Relaxed crystal structures

BaVS3 (P63/mmc), relaxed in r2SCAN:
{"group": "P6_3/mmc", "cell": {"a": 6.701, "c": 5.767}, "sites": [["Ba", "2c", "1/3", "2/3", 0.25], ["V", "2a", 0, 0, 0], ["S", "6h", 0.8374, 0.6748, 0.25]]}

BaVSe3 (P63/mmc), relaxed in r2SCAN:
{"group": "P6_3/mmc", "cell": {"a": 6.984, "c": 6.021}, "sites": [["Ba", "2c", "1/3", "2/3", 0.25], ["V", "2a", 0, 0, 0], ["Se", "6h", 0.8333, 0.6666, 0.25]]}

RaVS3 (P63/mmc), relaxed in r2SCAN:
{"group": "P6_3/mmc", "cell": {"a": 6.829, "c": 5.79}, "sites": [["Ra", "2c", "1/3", "2/3", 0.25], ["V", "2a", 0, 0, 0], ["S", "6h", 0.8403, 0.6806, 0.25]]}

AcAlS3 (P63/mmc), relaxed in r2SCAN:
{"group": "P6_3/mmc", "cell": {"a": 6.586, "c": 5.575}, "sites": [["Ac", "2c", "1/3", "2/3", 0.25], ["Al", "2a", 0, 0, 0], ["S", "6h", 0.8303, 0.6606, 0.25]]}

BaCrS3 (P63/mmc), relaxed in r2SCAN:
{"group": "P6_3/mmc", "cell": {"a": 6.715, "c": 5.663}, "sites": [["Ba", "2c", "1/3", "2/3", 0.25], ["Cr", "2a", 0, 0, 0], ["S", "6h", 0.8373, 0.6746, 0.25]]}

BaSiS3 (P63/mmc), relaxed in r2SCAN:
{"group": "P6_3/mmc", "cell": {"a": 6.723, "c": 5.73}, "sites": [["Ba", "2c", "1/3", "2/3", 0.25], ["Si", "2a", 0, 0, 0], ["S", "6h", 0.8452, 0.6904, 0.25]]}

BaMnS3 (P63/mmc), relaxed in r2SCAN:
{"group": "P6_3/mmc", "cell": {"a": 6.7, "c": 5.746}, "sites": [["Ba", "2c", "1/3", "2/3", 0.25], ["Mn", "2a", 0, 0, 0], ["S", "6h", 0.8404, 0.6808, 0.25]]}
